Relaxed point defects in SrInLaO4 (Pnma)

Each is one defect in a periodic cell, named by the atoms that it adds and removes. Nearby atoms may have rearranged, and its site needn't be the most stable one. Unless it was free, the lattice is the bulk crystal's, which may come from another functional.

Sr in place of one O atom (In12La12O47Sr13, charge +4), loosely relaxed in r2SCAN:
84
Lattice="9.7999 0 0 0 10.3939 0 0 0 12.2183" pbc="T T T"
O 6.242 4.457 0.239
O 6.241 7.668 0.241
O 9.087 0.866 0.97
O 9.175 4.327 1
O 9.176 7.8 1
La 1.06 2.599 1.234
La 1.062 9.53 1.233
In 4.292 0.867 1.327
La 1.031 6.064 1.352
In 4.328 4.409 1.495
In 4.33 7.712 1.499
Sr 7.484 6.063 1.923
Sr 7.575 2.639 1.983
Sr 7.577 9.487 1.984
O 2.368 0.867 2.256
O 2.388 4.332 2.321
O 2.389 7.795 2.321
O 5.056 2.599 2.407
O 5.057 9.526 2.404
O 4.993 6.06 2.657
O 0.077 2.632 3.533
O 0.077 9.494 3.532
O 0.118 6.063 3.652
O 7.32 0.866 3.89
O 7.298 4.325 3.865
O 7.298 7.801 3.866
Sr 2.513 2.667 4.144
Sr 2.513 9.46 4.144
Sr 2.565 6.062 4.341
In 9.33 0.866 4.609
O 4.208 0.866 4.817
La 5.907 2.61 4.774
In 9.257 4.344 4.797
In 9.257 7.783 4.797
La 5.908 9.517 4.774
La 6.002 6.063 4.885
O 4.273 4.287 5.149
O 4.272 7.84 5.148
O 1.3 0.868 5.905
O 1.34 4.302 6.069
O 1.34 7.825 6.069
O 8.583 2.662 6.178
O 8.522 6.063 6.248
O 8.585 9.465 6.177
La 3.427 0.867 6.899
O 5.463 2.38 7.206
O 5.525 6.064 7.203
O 5.465 9.744 7.206
Sr 7.663 0.867 7.428
In 0.595 2.684 7.473
La 3.86 4.311 7.468
In 0.56 6.064 7.489
La 3.858 7.814 7.468
In 0.595 9.443 7.473
Sr 7.229 4.321 7.988
Sr 7.229 7.806 7.99
O 2.589 2.491 8.439
O 2.508 6.063 8.44
O 2.589 9.636 8.439
O 9.787 0.867 8.579
O 9.697 4.325 8.653
O 9.697 7.802 8.652
Sr 5.378 0.861 9.195
O 4.792 4.312 9.802
O 4.793 7.818 9.803
O 7.14 2.499 9.888
O 7.368 6.063 9.928
O 7.143 9.625 9.892
Sr 2.105 0.867 10.305
Sr 2.334 4.34 10.402
Sr 2.336 7.789 10.402
La 8.627 0.867 10.877
La 8.75 4.343 10.912
In 5.448 6.064 10.901
La 8.751 7.784 10.912
O 0.552 2.585 11.142
O 0.552 9.543 11.142
O 0.604 6.063 11.202
In 5.501 2.933 11.271
In 5.501 9.194 11.277
O 5.96 0.867 12.009
O 3.545 2.577 12.058
O 3.543 9.561 12.05
O 3.647 6.065 12.206

Sr in place of one O atom (In12La12O47Sr13, charge -2), loosely relaxed in r2SCAN:
84
Lattice="9.7999 0 0 0 10.3939 0 0 0 12.2183" pbc="T T T"
O 3.434 6.057 0.014
O 3.429 9.361 0.116
O 3.229 2.825 0.159
O 6.054 4.319 0.208
O 6.042 7.484 0.379
O 6.168 1 0.788
O 9.187 0.847 0.936
O 9.059 4.346 0.938
O 9.094 7.845 0.918
La 0.985 2.627 1.244
La 1.064 9.525 1.217
La 0.947 6.076 1.278
In 4.175 4.355 1.474
In 4.18 7.685 1.523
In 4.295 0.867 1.625
Sr 7.411 2.645 1.921
Sr 7.389 6.046 1.883
Sr 7.455 9.565 1.857
O 2.313 0.858 2.362
O 2.23 4.408 2.407
O 2.252 7.738 2.432
O 4.856 9.414 2.642
O 4.806 2.693 2.724
O 4.849 6.005 2.68
O 9.782 2.675 3.475
O 9.7 6.004 3.461
O 0.081 9.497 3.463
O 7.174 4.315 3.833
O 7.235 7.793 3.766
O 7.32 0.869 3.894
Sr 2.543 2.694 4.154
Sr 2.5 9.419 4.243
Sr 2.522 6.02 4.315
In 9.359 0.867 4.502
In 9.195 7.742 4.626
In 9.15 4.35 4.724
La 5.904 9.513 4.781
La 5.897 2.572 4.888
La 5.924 6.064 4.866
O 4.181 0.827 4.985
O 4.27 4.311 5.219
O 4.225 7.805 5.218
O 1.276 1.268 5.742
O 1.183 7.452 5.746
O 1.259 4.349 5.958
O 8.73 9.419 6.034
O 8.412 6.017 6.144
O 8.473 2.779 6.165
La 3.225 0.926 7.083
O 5.766 9.51 7.082
O 5.444 2.403 7.22
O 5.578 6.089 7.194
In 0.6 6.025 7.337
In 0.835 9.223 7.33
Sr 7.986 0.774 7.395
In 0.577 2.782 7.406
La 3.912 4.375 7.549
La 4.014 7.936 7.615
Sr 7.419 7.731 7.816
Sr 7.24 4.266 7.954
O 2.515 2.7 8.441
O 2.535 6.15 8.353
O 0.28 0.979 8.519
O 9.687 4.419 8.582
O 9.769 7.662 8.554
O 3.502 9.994 8.928
Sr 5.733 0.576 9.027
O 7.814 9.648 9.327
O 7.544 2.465 9.641
O 4.732 4.458 9.777
O 4.812 7.669 9.857
O 7.39 6.081 9.964
Sr 2.332 0.996 10.446
Sr 2.271 4.438 10.386
Sr 2.418 7.838 10.436
La 8.791 0.853 10.731
La 8.749 7.861 10.77
La 8.659 4.304 10.852
In 5.432 6.009 11.001
O 0.574 2.669 11.127
O 0.56 6.101 11.145
O 0.71 9.541 11.086
In 5.184 2.663 11.158
In 5.489 9.246 11.389

Sr in place of one O atom (In12La12O47Sr13, charge -4), loosely relaxed in r2SCAN:
84
Lattice="9.7999 0 0 0 10.3939 0 0 0 12.2183" pbc="T T T"
O 6.934 0.876 0.049
O 3.059 3.304 0.115
O 3.574 6.051 0.091
O 3.04 8.778 0.081
O 6.121 4.389 0.197
O 6.109 7.736 0.172
O 9.128 4.327 1.005
O 9.101 7.792 0.971
O 9.396 0.862 1.098
La 1.094 2.629 1.298
La 1.069 6.08 1.301
La 1.093 9.486 1.275
In 4.311 0.844 1.451
In 4.238 4.435 1.532
In 4.235 7.678 1.532
Sr 7.466 2.549 1.799
Sr 7.427 6.043 1.829
Sr 7.447 9.545 1.791
O 2.31 0.839 2.494
O 2.316 4.481 2.541
O 4.986 2.719 2.64
O 2.336 7.686 2.57
O 4.958 9.384 2.633
O 4.999 6.049 2.68
O 0.125 9.38 3.524
O 0.125 2.633 3.588
O 0.044 6.04 3.568
O 7.268 7.727 3.639
O 7.37 0.846 3.836
O 7.306 4.332 3.767
Sr 2.703 2.685 4.15
Sr 2.621 9.469 4.212
Sr 2.536 6.064 4.408
In 9.539 0.799 4.619
In 9.26 4.327 4.726
In 9.174 7.738 4.699
La 6.06 2.599 4.806
La 6.022 9.476 4.81
La 6.049 6.072 4.869
O 4.393 0.866 4.964
O 4.383 4.318 5.199
O 4.313 7.793 5.203
O 1.782 1.408 5.938
O 1.285 7.715 5.946
O 1.328 4.418 6.009
O 8.016 8.931 6.103
O 8.515 2.848 6.225
O 8.489 5.966 6.167
La 3.651 0.935 7.111
O 5.594 2.453 7.229
O 5.595 6.052 7.183
Sr 7.879 0.77 7.286
In 0.572 9.439 7.281
O 5.479 9.704 7.269
In 0.681 2.733 7.387
In 0.553 6.073 7.384
La 3.942 4.343 7.526
La 3.919 7.83 7.517
Sr 7.338 4.295 7.938
Sr 7.228 7.762 8.021
O 2.495 6.08 8.311
O 2.511 9.574 8.314
O 0.147 0.931 8.478
O 2.589 2.639 8.502
O 9.78 4.394 8.624
O 9.741 7.775 8.567
Sr 5.953 0.896 9.284
O 7.621 2.552 9.613
O 7.629 9.627 9.563
O 4.684 7.626 9.735
O 4.684 4.507 9.753
O 7.375 6.053 9.982
Sr 2.13 0.88 10.208
Sr 2.197 4.415 10.328
Sr 2.159 7.751 10.268
La 8.746 0.88 10.92
La 8.651 4.278 10.904
La 8.636 7.867 10.892
In 5.393 6.064 10.988
O 0.593 2.636 11.144
O 0.581 9.501 11.106
O 0.525 6.09 11.167
In 4.896 9.348 11.244
In 4.924 2.782 11.266

Sr in place of one O atom (In12La12O47Sr13, charge +3, atomic moments summing to 0.6 μB), loosely relaxed in r2SCAN:
84
Lattice="9.7999 0 0 0 10.3939 0 0 0 12.2183" pbc="T T T"
O 6.255 4.266 0.033
O 6.264 0.867 0.064
O 6.174 7.8 0.059
O 9.091 7.778 0.98
O 9.161 0.876 1.085
O 9.149 4.241 1.101
In 4.352 0.825 1.204
La 1.011 2.571 1.19
In 4.382 4.347 1.207
La 1.02 6.075 1.336
In 4.36 7.758 1.308
La 1.056 9.474 1.253
Sr 7.391 2.568 1.848
Sr 7.41 9.459 1.804
Sr 7.477 6.053 1.903
O 2.398 0.848 2.135
O 2.411 4.33 2.091
O 2.441 7.761 2.248
O 4.997 2.571 2.434
O 5.036 6.006 2.45
O 4.954 9.54 2.478
O 0.114 9.34 3.502
O 0.051 6.031 3.58
Sr 2.952 2.664 3.718
O 7.276 0.836 3.762
O 7.255 7.803 3.811
O 0.335 2.506 3.886
O 7.34 4.208 3.916
Sr 2.591 9.442 4.122
Sr 2.559 6.044 4.223
In 9.182 0.596 4.551
La 5.877 9.491 4.739
La 5.971 2.556 4.843
In 9.272 4.371 4.832
La 5.949 6.024 4.784
In 9.217 7.714 4.773
O 4.261 7.77 5.025
O 4.307 4.268 5.065
O 3.908 0.941 5.221
O 1.408 4.621 5.96
O 1.311 7.808 6.002
Sr 1.331 2.253 6.16
O 8.497 6.052 6.196
O 8.478 9.441 6.159
O 8.824 2.703 6.651
O 5.651 2.586 7.118
O 5.483 6.056 7.092
O 5.56 9.53 7.067
La 3.862 4.345 7.428
In 0.602 6.063 7.434
La 3.783 7.798 7.351
In 0.527 9.365 7.464
La 4.074 0.853 7.604
Sr 7.391 0.812 7.851
Sr 7.255 4.392 7.942
Sr 7.199 7.771 7.937
O 2.49 9.591 8.335
O 2.31 2.575 8.394
O 2.541 6.054 8.439
O 9.702 7.734 8.615
O 9.707 0.643 8.713
In 0.137 2.669 8.733
O 9.635 4.645 8.857
O 4.757 7.82 9.629
O 4.83 4.295 9.666
O 4.856 0.867 9.779
O 7.561 2.587 9.815
O 7.33 6.093 9.893
O 7.374 9.494 9.861
Sr 2.343 0.79 10.4
Sr 2.385 4.398 10.436
Sr 2.338 7.779 10.355
In 5.499 2.61 10.833
In 5.419 6.106 10.78
In 5.463 9.461 10.841
La 8.758 7.771 10.867
La 8.574 0.773 11.021
O 0.548 2.587 10.983
La 8.567 4.413 11.056
O 0.604 9.531 11.2
O 0.625 6.046 11.276
O 3.65 6.051 12.042
O 3.617 2.59 12.052
O 3.616 9.514 12.057

Sr in place of one In atom (In11La12O48Sr13, charge -1), loosely relaxed in r2SCAN:
84
Lattice="9.7999 0 0 0 10.3939 0 0 0 12.2183" pbc="T T T"
O 6.234 4.349 0.055
O 6.234 7.775 0.058
O 9.177 0.864 1.042
O 9.149 4.347 1.025
O 9.147 7.776 1.024
La 1.05 2.604 1.324
In 4.342 4.354 1.316
La 1.052 6.064 1.324
In 4.339 7.768 1.315
La 1.047 9.518 1.326
Sr 4.385 0.865 1.388
Sr 7.485 2.625 1.86
Sr 7.44 6.06 1.851
Sr 7.483 9.498 1.857
O 2.394 4.339 2.32
O 2.393 7.784 2.32
O 2.199 0.865 2.414
O 5 6.061 2.487
O 5.101 2.823 2.593
O 5.098 9.299 2.595
O 0.066 2.621 3.625
O 0.122 6.061 3.627
O 0.067 9.502 3.626
O 7.285 0.864 3.779
O 7.328 4.364 3.833
O 7.328 7.76 3.83
Sr 2.519 2.612 4.286
Sr 2.55 6.062 4.264
Sr 2.521 9.509 4.282
In 9.231 0.864 4.749
La 5.948 2.616 4.779
In 9.243 4.344 4.788
La 5.928 6.064 4.778
In 9.242 7.778 4.788
La 5.951 9.505 4.782
O 4.246 0.863 5.052
O 4.234 4.345 5.122
O 4.233 7.778 5.122
O 1.287 0.865 6.011
O 1.294 4.326 6.03
O 1.293 7.798 6.031
O 8.496 2.59 6.213
O 8.515 6.06 6.228
O 8.496 9.533 6.214
O 5.521 2.587 7.131
O 5.541 6.06 7.116
O 5.519 9.538 7.133
La 3.839 0.867 7.411
La 3.837 4.327 7.435
La 3.837 7.792 7.434
In 0.547 2.593 7.466
In 0.558 6.061 7.476
In 0.546 9.53 7.467
Sr 7.26 0.865 7.935
Sr 7.243 4.331 7.942
Sr 7.242 7.792 7.939
O 2.489 2.588 8.42
O 2.495 6.061 8.424
O 2.49 9.535 8.42
O 9.695 0.865 8.612
O 9.694 4.327 8.61
O 9.693 7.795 8.609
O 4.764 0.865 9.726
O 4.823 4.346 9.678
O 4.825 7.777 9.678
O 7.395 2.617 9.849
O 7.394 9.505 9.848
O 7.415 6.063 9.873
Sr 2.304 0.864 10.353
Sr 2.356 4.33 10.385
Sr 2.357 7.792 10.385
In 5.464 2.609 10.849
In 5.477 6.061 10.848
In 5.464 9.516 10.848
La 8.687 0.863 10.931
La 8.738 4.324 10.894
La 8.74 7.801 10.893
O 0.609 2.598 11.201
O 0.632 6.062 11.204
O 0.611 9.525 11.201
O 3.568 2.762 12.032
O 3.569 9.364 12.031
O 3.614 6.063 12.105
O 6.421 0.864 12.156

La in place of one O atom (In12La13O47Sr12, charge +1), loosely relaxed in r2SCAN:
84
Lattice="9.7999 0 0 0 10.3939 0 0 0 12.2183" pbc="T T T"
O 3.474 2.733 0.059
O 3.48 9.357 0.053
O 6.144 4.359 0.184
O 6.15 7.765 0.177
O 6.201 0.919 0.373
O 9.178 0.868 0.901
O 9.093 4.308 0.887
O 9.073 7.805 0.947
La 1.073 2.608 1.135
La 1.028 9.504 1.155
La 0.943 6.059 1.285
In 4.281 0.868 1.413
In 4.265 4.392 1.41
In 4.276 7.758 1.409
Sr 7.367 6.085 1.82
Sr 7.512 2.607 1.859
Sr 7.472 9.559 1.919
O 2.31 0.868 2.266
O 2.329 4.41 2.301
O 2.334 7.739 2.276
O 4.902 2.623 2.549
O 4.927 6.081 2.559
O 4.908 9.538 2.583
O 0.051 2.784 3.324
O 0.019 9.369 3.347
O 9.768 6.183 3.481
O 7.186 4.382 3.677
O 7.161 7.845 3.766
O 7.448 0.876 4.032
Sr 2.572 9.396 3.991
Sr 2.554 2.77 4.057
Sr 2.539 6.11 4.229
In 9.658 0.883 4.356
In 9.157 4.478 4.573
La 5.916 2.646 4.705
In 9.122 7.827 4.731
La 5.956 6.09 4.839
La 5.88 9.557 4.823
O 4.034 0.909 5.043
O 4.232 4.335 5.114
O 4.225 7.821 5.106
O 1.237 4.749 5.776
O 1.258 7.936 6.034
O 8.521 3.134 6.097
O 8.403 6.148 6.127
O 8.321 9.144 6.292
La 2.642 0.676 6.789
Sr 8.049 1.024 6.931
O 5.846 2.693 7.038
In 0.685 3.026 7.094
O 5.465 6.039 7.176
O 5.406 9.598 7.157
In 0.522 6.087 7.348
La 3.773 7.752 7.429
La 3.907 4.19 7.45
In 0.296 9.163 7.601
Sr 7.325 4.453 7.867
Sr 7.061 7.818 8.036
O 3.36 2.02 8.382
O 2.487 5.976 8.362
O 2.342 9.422 8.405
O 9.757 0.637 8.5
La 5.528 1.026 8.586
O 9.742 4.388 8.58
O 9.537 7.539 8.709
O 4.73 4.23 9.8
O 4.731 7.793 9.757
O 7.18 2.473 9.881
O 7.162 9.593 9.916
O 7.285 6.023 9.961
Sr 2.202 0.797 10.232
Sr 2.307 4.347 10.368
Sr 2.287 7.714 10.389
O 4.552 0.801 10.512
La 8.678 0.826 10.756
La 8.702 4.296 10.82
In 5.358 6.011 10.859
La 8.612 7.762 10.93
O 0.603 2.574 11.015
O 0.545 9.445 11.077
In 5.399 2.688 11.233
O 0.56 6.032 11.173
In 5.379 9.359 11.154
O 3.555 6.039 12.109

La in place of one O atom (In12La13O47Sr12, charge +3), loosely relaxed in r2SCAN:
84
Lattice="9.7999 0 0 0 10.3939 0 0 0 12.2183" pbc="T T T"
O 6.274 7.854 0.041
O 6.293 0.847 0.086
O 6.169 4.311 0.071
O 9.082 4.341 0.929
O 9.182 0.839 1.093
O 9.157 7.876 1.112
In 4.371 0.899 1.215
In 4.394 7.759 1.184
La 1.026 9.536 1.189
La 1.07 2.636 1.273
In 4.375 4.34 1.333
La 1.019 6.016 1.324
Sr 7.453 2.657 1.821
Sr 7.451 6.059 1.843
Sr 7.433 9.571 1.889
O 2.418 7.75 2.028
O 2.412 0.863 2.145
O 2.462 4.347 2.259
O 5.03 6.122 2.447
O 5.023 9.552 2.438
O 4.987 2.548 2.513
O 0.081 2.866 3.451
O 0.062 6.109 3.555
O 7.252 4.4 3.728
Sr 2.967 9.371 3.669
O 7.345 0.908 3.855
O 7.317 7.972 3.944
O 0.403 9.523 3.95
Sr 2.607 2.637 4.146
Sr 2.566 6.038 4.214
In 9.246 1.304 4.71
La 6.005 2.725 4.76
In 9.202 4.468 4.759
La 5.951 6.134 4.775
In 9.26 7.729 4.789
La 5.934 9.619 4.821
O 4.278 4.349 5.021
O 4.323 7.838 5.066
O 3.54 0.62 5.371
O 1.326 4.373 5.968
O 1.44 7.512 5.971
O 8.238 2.952 6.12
O 8.519 6.143 6.181
La 1.315 9.813 6.173
O 8.908 9.381 6.76
O 5.521 2.564 7.051
O 5.493 6.064 7.093
O 5.713 9.548 7.095
In 0.529 2.706 7.349
La 3.764 4.315 7.331
In 0.611 6.039 7.444
La 3.912 7.77 7.435
La 4.106 0.868 7.667
Sr 7.432 0.934 7.834
Sr 7.286 7.723 7.944
Sr 7.17 4.348 7.952
O 2.502 2.52 8.321
O 2.56 6.074 8.434
O 2.283 9.519 8.393
O 9.726 4.331 8.566
O 9.719 1.079 8.737
In 0.105 9.437 8.828
O 9.656 7.441 8.892
O 4.77 4.28 9.619
O 4.852 7.83 9.67
O 4.846 0.846 9.845
O 7.593 9.526 9.824
O 7.369 2.611 9.862
O 7.337 6.019 9.908
Sr 2.36 4.319 10.341
Sr 2.332 0.938 10.412
Sr 2.394 7.7 10.44
La 8.804 4.332 10.82
In 5.424 5.993 10.77
In 5.474 2.659 10.863
In 5.518 9.501 10.86
La 8.571 0.96 11.041
O 0.561 9.522 11.014
La 8.568 7.682 11.08
O 0.625 2.576 11.214
O 0.646 6.059 11.267
O 3.668 6.053 12.025
O 3.628 2.6 12.079
O 3.633 9.515 12.07

La in place of one O atom (In12La13O47Sr12, charge +5), loosely relaxed in r2SCAN:
84
Lattice="9.7999 0 0 0 10.3939 0 0 0 12.2183" pbc="T T T"
O 6.291 0.879 0.09
O 6.167 4.317 0.062
O 6.256 7.845 0.056
O 9.144 4.355 0.928
O 9.169 7.882 1.111
La 1.179 2.685 1.193
In 4.368 0.881 1.267
O 9.178 0.901 1.337
In 4.362 4.389 1.319
La 1.051 6.067 1.301
In 4.408 7.789 1.31
La 1.071 9.534 1.322
Sr 7.364 2.735 1.693
Sr 7.319 9.518 1.765
Sr 7.501 6.062 1.899
O 2.413 0.898 2.214
O 2.458 4.411 2.246
O 2.441 7.801 2.191
O 4.926 2.596 2.489
O 5.071 6.088 2.482
O 5 9.576 2.516
O 0.226 2.92 3.398
O 7.193 0.894 3.642
O 0.127 6.104 3.553
O 7.364 7.799 3.746
In 9.217 1.11 3.833
O 7.353 4.221 3.877
Sr 3.005 9.466 3.913
O 0.381 9.649 3.9
Sr 2.555 2.741 4.168
Sr 2.616 6.134 4.204
La 5.9 2.646 4.635
In 9.333 4.432 4.725
La 5.988 6.067 4.82
In 9.24 7.686 4.781
La 6.271 9.453 4.895
O 4.289 4.352 5.033
O 4.417 7.835 5.078
O 2.786 0.776 5.628
O 9.262 1.855 5.961
O 1.343 4.35 6.01
O 1.35 7.703 5.967
O 8.517 5.949 6.15
O 8.341 9.189 6.199
La 0.765 10.101 6.297
O 5.68 2.548 6.961
O 5.462 6.085 7.114
O 5.555 9.609 7.1
La 3.802 4.373 7.35
In 0.586 6.098 7.41
La 3.791 7.861 7.364
In 0.631 2.794 7.521
La 4.029 0.929 7.626
Sr 7.379 0.871 7.884
Sr 7.107 4.394 8.031
Sr 7.169 7.773 8.013
O 2.515 6.091 8.402
O 2.33 9.59 8.422
O 9.727 0.933 8.536
O 2.501 2.614 8.458
O 9.604 4.389 8.53
O 9.538 7.535 8.764
In 0.329 9.413 9.097
O 4.815 4.307 9.619
O 4.877 7.837 9.659
O 4.87 0.865 9.812
O 7.413 2.581 9.892
O 7.347 6.019 9.931
O 7.616 9.558 9.901
Sr 2.402 4.36 10.352
Sr 2.449 0.954 10.51
Sr 2.53 7.694 10.523
La 8.815 4.344 10.84
In 5.445 6.026 10.818
In 5.478 2.662 10.858
In 5.511 9.512 10.852
La 8.565 0.977 11.122
La 8.562 7.656 11.108
O 0.599 2.527 11.156
O 0.662 6.098 11.216
O 0.616 9.558 11.157
O 3.613 2.616 12.083
O 3.673 6.081 12.075
O 3.656 9.533 12.111

La in place of one O atom (In12La13O47Sr12, charge -1), loosely relaxed in r2SCAN:
84
Lattice="9.7999 0 0 0 10.3939 0 0 0 12.2183" pbc="T T T"
O 3.421 6.066 0.022
O 3.426 9.387 0.115
O 3.25 2.802 0.158
O 6.038 4.32 0.219
O 6.033 7.539 0.377
O 6.126 0.956 0.793
O 9.184 0.843 0.932
O 9.04 4.338 0.932
O 9.086 7.846 0.903
La 0.979 2.635 1.242
La 1.066 9.519 1.206
La 0.931 6.069 1.285
In 4.169 4.356 1.491
In 4.173 7.686 1.525
In 4.262 0.863 1.657
Sr 7.443 9.54 1.847
Sr 7.384 2.636 1.911
Sr 7.367 6.043 1.875
O 2.275 0.859 2.384
O 2.227 4.4 2.409
O 2.244 7.731 2.425
O 4.793 2.683 2.743
O 4.843 6.009 2.685
O 4.814 9.413 2.673
O 0.073 9.446 3.431
O 9.769 2.694 3.454
O 9.695 5.986 3.459
O 7.154 4.302 3.832
O 7.216 7.79 3.766
O 7.327 0.859 3.915
Sr 2.525 2.702 4.167
Sr 2.503 9.398 4.232
Sr 2.532 6.012 4.317
In 9.384 0.845 4.372
In 9.19 7.705 4.616
In 9.133 4.346 4.725
La 5.886 9.511 4.777
La 5.885 2.565 4.908
La 5.921 6.059 4.868
O 4.144 0.832 5.021
O 4.276 4.299 5.239
O 4.234 7.812 5.246
O 1.181 1.232 5.725
O 1.2 7.441 5.751
O 1.266 4.344 5.972
O 8.418 6.011 6.145
O 8.768 9.299 6.052
O 8.447 2.871 6.211
La 3.101 0.952 7.072
O 5.824 9.534 7.104
O 5.59 6.109 7.208
Sr 8.179 0.753 7.27
O 5.442 2.383 7.266
In 0.608 6.019 7.341
In 0.885 9.125 7.3
In 0.564 2.842 7.439
La 3.928 4.39 7.57
La 4.049 7.942 7.636
Sr 7.458 7.727 7.791
Sr 7.241 4.28 7.958
O 2.543 6.167 8.355
O 0.361 1.011 8.535
O 2.514 2.739 8.45
O 9.681 4.455 8.627
O 9.776 7.652 8.578
O 3.637 10.098 8.925
La 5.805 0.632 8.951
O 7.77 9.718 9.276
O 7.541 2.393 9.569
O 4.721 4.455 9.806
O 4.788 7.691 9.87
O 7.378 6.088 9.995
Sr 2.253 4.449 10.392
Sr 2.389 7.805 10.437
Sr 2.384 1.004 10.456
La 8.88 0.861 10.712
La 8.72 7.866 10.778
La 8.634 4.304 10.869
In 5.413 6.029 11.014
O 0.587 2.682 11.123
O 0.727 9.535 11.065
In 5.17 2.668 11.182
O 0.524 6.102 11.153
In 5.447 9.3 11.395

La in place of one O atom (In12La13O47Sr12, charge +2, atomic moments summing to 0.7 μB), loosely relaxed in r2SCAN:
84
Lattice="9.7999 0 0 0 10.3939 0 0 0 12.2183" pbc="T T T"
O 3.479 9.361 0.042
O 3.473 2.756 0.067
O 6.169 7.788 0.149
O 6.162 4.367 0.172
O 6.207 0.914 0.326
O 9.165 0.868 0.915
O 9.097 4.306 0.909
O 9.09 7.811 0.959
La 1.069 2.612 1.14
La 1.029 9.512 1.142
La 0.949 6.058 1.292
In 4.287 0.871 1.4
In 4.274 4.401 1.408
In 4.283 7.755 1.382
Sr 7.373 6.079 1.816
Sr 7.511 2.612 1.869
Sr 7.484 9.551 1.915
O 2.317 0.865 2.255
O 2.337 4.416 2.299
O 2.34 7.734 2.265
O 4.927 2.62 2.534
O 4.944 6.09 2.546
O 4.926 9.535 2.559
O 0.07 2.771 3.364
O 0.058 9.39 3.388
O 0.034 6.139 3.543
O 7.212 4.378 3.697
O 7.2 7.83 3.771
Sr 2.58 2.773 4.033
Sr 2.587 9.379 3.97
O 7.456 0.864 4.064
Sr 2.526 6.095 4.26
In 9.64 0.893 4.374
In 9.171 4.441 4.629
La 5.916 2.649 4.703
In 9.157 7.798 4.734
La 5.962 6.085 4.825
La 5.876 9.545 4.785
O 4.046 0.901 4.998
O 4.24 4.35 5.087
O 4.232 7.825 5.112
O 1.312 4.561 5.892
O 1.282 7.888 6.044
O 8.458 3.063 6.127
O 8.466 6.083 6.153
O 8.375 9.114 6.291
La 2.732 0.676 6.778
Sr 7.922 0.925 6.931
O 5.745 2.7 7.038
O 5.419 9.671 7.143
In 0.54 2.878 7.177
O 5.476 6.051 7.166
La 3.859 4.255 7.41
In 0.539 6.042 7.384
La 3.795 7.768 7.437
In 0.337 9.174 7.585
Sr 7.283 4.424 7.907
Sr 7.08 7.819 8.033
O 0.024 0.78 8.358
O 3.138 2.155 8.358
O 2.486 6.014 8.386
O 2.362 9.454 8.389
La 5.471 1.083 8.613
O 9.777 4.313 8.604
O 9.559 7.561 8.708
O 4.741 7.814 9.743
O 4.743 4.232 9.774
O 7.159 2.472 9.851
O 7.295 6.032 9.945
O 7.154 9.647 9.86
Sr 2.145 0.818 10.223
Sr 2.32 4.327 10.365
Sr 2.283 7.715 10.387
O 4.493 0.836 10.504
La 8.635 0.849 10.795
In 5.363 6.022 10.843
La 8.697 4.309 10.852
La 8.609 7.775 10.932
O 0.571 2.574 11.037
O 0.512 9.478 11.049
In 5.375 9.387 11.138
In 5.39 2.713 11.241
O 0.544 6.033 11.174
O 3.568 6.048 12.097

La in place of one O atom (In12La13O47Sr12, charge +4, atomic moments summing to 0.6 μB), loosely relaxed in r2SCAN:
84
Lattice="9.7999 0 0 0 10.3939 0 0 0 12.2183" pbc="T T T"
O 6.265 7.853 0.038
O 6.281 0.853 0.083
O 6.175 4.309 0.07
O 9.087 4.327 0.975
O 9.17 0.846 1.1
O 9.151 7.873 1.117
In 4.352 0.89 1.207
In 4.387 7.756 1.194
La 1.022 9.538 1.171
La 1.073 2.639 1.255
In 4.361 4.35 1.314
La 1.018 6.023 1.331
Sr 7.408 2.651 1.776
Sr 7.397 9.551 1.843
Sr 7.466 6.051 1.879
O 2.41 7.756 2.045
O 2.399 0.857 2.141
O 2.453 4.351 2.255
O 4.999 9.547 2.447
O 4.954 2.553 2.513
O 5.039 6.108 2.453
O 0.153 2.806 3.507
O 0.075 6.087 3.583
Sr 2.937 9.376 3.685
O 7.279 0.9 3.763
O 7.29 4.337 3.805
O 7.329 7.958 3.944
O 0.343 9.592 3.95
Sr 2.622 2.64 4.127
Sr 2.583 6.043 4.21
In 9.183 1.173 4.523
La 5.955 2.699 4.719
In 9.252 4.419 4.782
La 5.96 6.119 4.785
In 9.262 7.719 4.795
La 5.93 9.588 4.808
O 4.286 4.347 5.02
O 4.331 7.833 5.06
O 3.472 0.635 5.397
O 1.427 7.573 5.947
O 1.334 4.339 6.022
O 8.505 2.722 6.164
O 8.535 6.102 6.193
La 1.301 9.868 6.208
O 8.883 9.427 6.72
O 5.582 2.573 7.018
O 5.503 6.065 7.092
O 5.696 9.554 7.083
La 3.788 4.326 7.337
La 3.914 7.789 7.432
In 0.536 2.795 7.488
In 0.617 6.076 7.452
La 4.133 0.892 7.666
Sr 7.435 0.925 7.83
Sr 7.28 7.734 7.945
Sr 7.196 4.352 7.952
O 2.496 2.526 8.325
O 2.561 6.084 8.416
O 2.286 9.537 8.383
O 9.706 4.411 8.627
O 9.746 1.087 8.685
In 0.102 9.451 8.844
O 9.648 7.467 8.879
O 4.769 4.284 9.613
O 4.853 7.837 9.662
O 4.849 0.85 9.842
O 7.606 9.538 9.817
O 7.376 2.618 9.856
O 7.332 6.023 9.898
Sr 2.346 0.943 10.416
Sr 2.351 4.342 10.353
Sr 2.398 7.71 10.439
In 5.423 6.003 10.767
In 5.471 2.663 10.856
La 8.772 4.343 10.867
In 5.512 9.503 10.856
La 8.568 0.97 11.042
O 0.559 9.538 11.007
La 8.562 7.682 11.079
O 0.613 2.583 11.198
O 0.63 6.071 11.276
O 3.666 6.056 12.025
O 3.622 2.606 12.075
O 3.625 9.515 12.065
